Relaxed structures: P21/m Ta2Se3(10-1) on Fm-3m Cu(100)

3 cells of Ta2Se3(10-1) on 17 of Cu(100), with [010] along [03-5]; the film is strained by +5.0% and +1.6% in the plane and −2.2% along its normal. The learned potential PET-MAD placed the film on the substrate, for up to three pairs of terminations. DFT then relaxed up to 6 Å on each side of the interface, with the rest of the substrate held and the rest of the film rigid, and the same atoms of each slab alone.

The interface (119 Cu, 36 Se and 24 Ta atoms), relaxed in r2SCAN+rVV10:
179
Lattice="2.5239 10.0957 0 -10.0957 2.5239 0 0 0 35.84" pbc="T T F"
Cu -7.572 2.523 7.013
Cu -5.048 2.523 7.013
Cu -2.524 2.523 7.013
Cu 0 2.523 7.013
Cu -7.572 5.047 7.013
Cu -5.048 5.047 7.013
Cu -2.524 5.047 7.013
Cu 0 5.047 7.013
Cu -7.572 7.571 7.013
Cu -5.048 7.571 7.013
Cu -2.524 7.571 7.013
Cu 0 7.571 7.013
Cu -7.572 10.095 7.013
Cu -5.048 10.095 7.013
Cu -2.524 10.095 7.013
Cu 0 10.095 7.013
Cu 2.524 10.094 7.013
Cu -3.787 1.261 8.731
Cu -1.263 1.261 8.731
Cu -8.834 3.785 8.731
Cu -6.311 3.785 8.731
Cu -3.787 3.785 8.731
Cu -1.263 3.785 8.731
Cu -8.834 6.308 8.731
Cu -6.311 6.308 8.731
Cu -3.787 6.308 8.731
Cu -1.263 6.308 8.731
Cu 1.261 6.308 8.731
Cu -6.311 8.832 8.731
Cu -3.787 8.832 8.731
Cu -1.263 8.832 8.731
Cu 1.261 8.832 8.731
Cu -6.311 11.356 8.731
Cu -3.787 11.356 8.731
Cu 0.001 0.001 10.509
Cu -7.571 2.525 10.509
Cu -5.047 2.525 10.509
Cu -2.523 2.525 10.509
Cu 0.001 2.525 10.509
Cu -7.571 5.049 10.509
Cu -5.047 5.049 10.509
Cu -2.523 5.049 10.509
Cu 0.001 5.049 10.509
Cu -7.571 7.573 10.509
Cu -5.047 7.573 10.509
Cu -2.523 7.573 10.509
Cu 0.001 7.573 10.509
Cu -7.571 10.097 10.509
Cu -5.047 10.097 10.509
Cu -2.523 10.097 10.509
Cu 0.001 10.097 10.509
Cu -3.786 1.262 12.263
Cu -1.262 1.262 12.263
Cu -8.834 3.786 12.263
Cu -6.31 3.786 12.263
Cu -3.786 3.786 12.263
Cu -1.262 3.786 12.263
Cu -8.834 6.31 12.263
Cu -6.31 6.31 12.263
Cu -3.786 6.31 12.263
Cu -1.262 6.31 12.263
Cu 1.262 6.31 12.263
Cu -6.31 8.834 12.263
Cu -3.786 8.834 12.263
Cu -1.262 8.834 12.263
Cu 1.262 8.834 12.263
Cu -6.31 11.358 12.263
Cu -3.786 11.358 12.263
Cu 0.002 0.004 14.04
Cu 0.013 2.521 14.047
Cu 0.005 5.042 14.049
Cu -2.537 7.574 14.04
Cu -0.005 7.581 14.048
Cu -7.573 10.081 14.042
Cu -5.042 10.092 14.038
Cu -2.533 10.111 14.05
Cu -7.565 2.533 14.059
Cu -5.046 2.547 14.065
Cu -2.531 2.522 14.067
Cu -7.549 5.047 14.079
Cu -5.05 5.044 14.08
Cu -2.53 5.044 14.058
Cu -7.563 7.552 14.052
Cu -5.046 7.551 14.059
Cu -0.008 10.107 14.062
Cu -1.241 3.765 15.83
Cu -1.268 6.334 15.807
Cu 1.279 6.292 15.839
Cu -6.3 8.803 15.823
Cu -3.804 8.829 15.847
Cu 1.272 8.824 15.822
Cu -1.311 8.861 15.832
Cu -6.316 11.343 15.811
Cu -3.798 11.381 15.842
Cu -3.824 1.288 15.879
Cu -1.244 1.252 15.854
Cu -8.813 3.791 15.851
Cu -6.299 3.788 15.923
Cu -3.796 3.792 15.906
Cu -8.791 6.307 15.866
Cu -6.278 6.301 15.93
Cu -3.796 6.304 15.883
Cu 0.021 5.064 17.539
Cu -0.006 7.601 17.522
Cu -5.082 10.093 17.545
Cu 2.504 10.066 17.544
Cu -2.499 2.504 17.576
Cu 0.059 2.53 17.614
Cu -2.491 5.056 17.564
Cu -2.537 7.589 17.586
Cu -7.569 10.037 17.602
Cu -2.6 10.12 17.627
Cu -0.052 10.085 17.568
Cu -7.564 2.512 17.653
Cu -5.088 2.555 17.733
Cu -7.491 5.009 17.727
Cu -7.513 7.525 17.672
Cu -5.042 7.606 17.74
Cu -5.03 5.089 17.757
Se -1.114 5.367 19.676
Se -6.642 12.134 19.717
Se -0.255 8.635 19.769
Se -7.584 8.782 19.832
Se -2.005 2.083 19.893
Se -8.513 5.38 19.871
Se -3.732 7.769 20.021
Se -2.833 11.144 19.997
Se -4.51 4.476 20.097
Ta -6.788 3.278 20.381
Ta -6.052 6.573 20.377
Ta -5.13 9.906 20.387
Ta -0.079 1.242 21.344
Ta 1.734 8.479 21.346
Ta 0.675 4.962 21.431
Ta -0.484 10.486 21.494
Ta -2.228 4.15 21.589
Ta -1.499 7.024 21.559
Ta -3.813 11.406 22.426
Ta -5.555 4.709 22.473
Ta -4.713 8.047 22.455
Se -7.786 3.421 22.763
Se -6.988 6.852 22.768
Se -6.083 10.223 22.767
Se -0.325 3.304 23.036
Se 0.538 6.839 23.071
Se -3.973 2.533 23.174
Se -2.304 9.224 23.171
Se 1.314 10.104 23.203
Se -3.187 5.905 23.273
Se -5.677 4.729 25.545
Se -4.836 8.094 25.545
Se -3.995 11.459 25.545
Se -9.296 3.843 25.63
Se -8.455 7.209 25.63
Se -7.613 10.574 25.63
Se -1.772 3.752 25.811
Se -0.931 7.117 25.811
Se -0.089 10.482 25.811
Ta -4.071 2.539 26.128
Ta -3.229 5.904 26.128
Ta -2.388 9.27 26.128
Ta -7.386 3.371 27.23
Ta -6.545 6.736 27.23
Ta -5.703 10.101 27.23
Ta 0.609 3.153 27.386
Ta 1.451 6.518 27.386
Ta 2.292 9.883 27.386
Ta -2.675 3.984 28.129
Ta -1.834 7.349 28.129
Ta -0.992 10.715 28.129
Se -4.898 2.75 28.63
Se -4.057 6.115 28.63
Se -3.215 9.481 28.63
Se -1.203 1.824 28.875
Se -0.362 5.189 28.875
Se 0.479 8.554 28.875
Se -7.57 5.208 29.013
Se -6.728 8.573 29.013
Se -5.887 11.938 29.013

The strained slab of P21/m Ta2Se3(10-1) alone (36 Se and 24 Ta atoms), relaxed in r2SCAN+rVV10:
60
Lattice="2.5239 10.0957 0 -10.0957 2.5239 0 0 0 23.04" pbc="T T F"
Se -0.959 5.329 6.796
Se -6.506 12.08 6.826
Se -1.891 2.075 6.987
Se -8.277 5.342 6.974
Se -0.255 8.645 7
Se -7.423 8.764 6.978
Se -4.593 4.491 7.327
Se -3.77 7.78 7.328
Se -2.857 11.17 7.317
Ta -6.795 3.216 7.773
Ta -6.036 6.6 7.792
Ta -5.112 9.942 7.773
Ta 0.038 1.23 8.438
Ta 1.852 8.481 8.438
Ta 0.808 4.883 8.534
Ta -0.433 10.574 8.617
Ta -2.216 4.158 8.711
Ta -1.519 6.947 8.712
Ta -5.508 4.684 9.794
Ta -4.67 8.037 9.794
Ta -3.776 11.395 9.778
Se -0.281 3.289 10.135
Se -7.762 3.42 10.093
Se -6.95 6.825 10.128
Se 0.599 6.808 10.131
Se -6.064 10.213 10.093
Se 1.36 10.114 10.3
Se -3.911 2.521 10.393
Se -2.245 9.194 10.394
Se -3.11 5.864 10.497
Se -9.211 3.81 12.842
Se -5.592 4.695 12.757
Se -8.37 7.175 12.842
Se -4.751 8.06 12.757
Se -7.528 10.54 12.842
Se -3.91 11.425 12.757
Se -1.687 3.718 13.022
Se -0.846 7.083 13.022
Se -0.004 10.449 13.022
Ta -3.986 2.505 13.34
Ta -3.144 5.871 13.34
Ta -2.303 9.236 13.34
Ta -7.301 3.337 14.441
Ta -6.46 6.702 14.441
Ta -5.618 10.067 14.441
Ta 0.694 3.119 14.597
Ta 1.536 6.484 14.597
Ta 2.377 9.849 14.597
Ta -2.59 3.95 15.341
Ta -1.749 7.316 15.341
Ta -0.908 10.681 15.341
Se -4.813 2.716 15.842
Se -3.972 6.082 15.842
Se -3.13 9.447 15.842
Se -1.118 1.79 16.087
Se -0.277 5.155 16.087
Se 0.564 8.52 16.087
Se -7.485 5.174 16.225
Se -6.643 8.539 16.225
Se -5.802 11.905 16.225
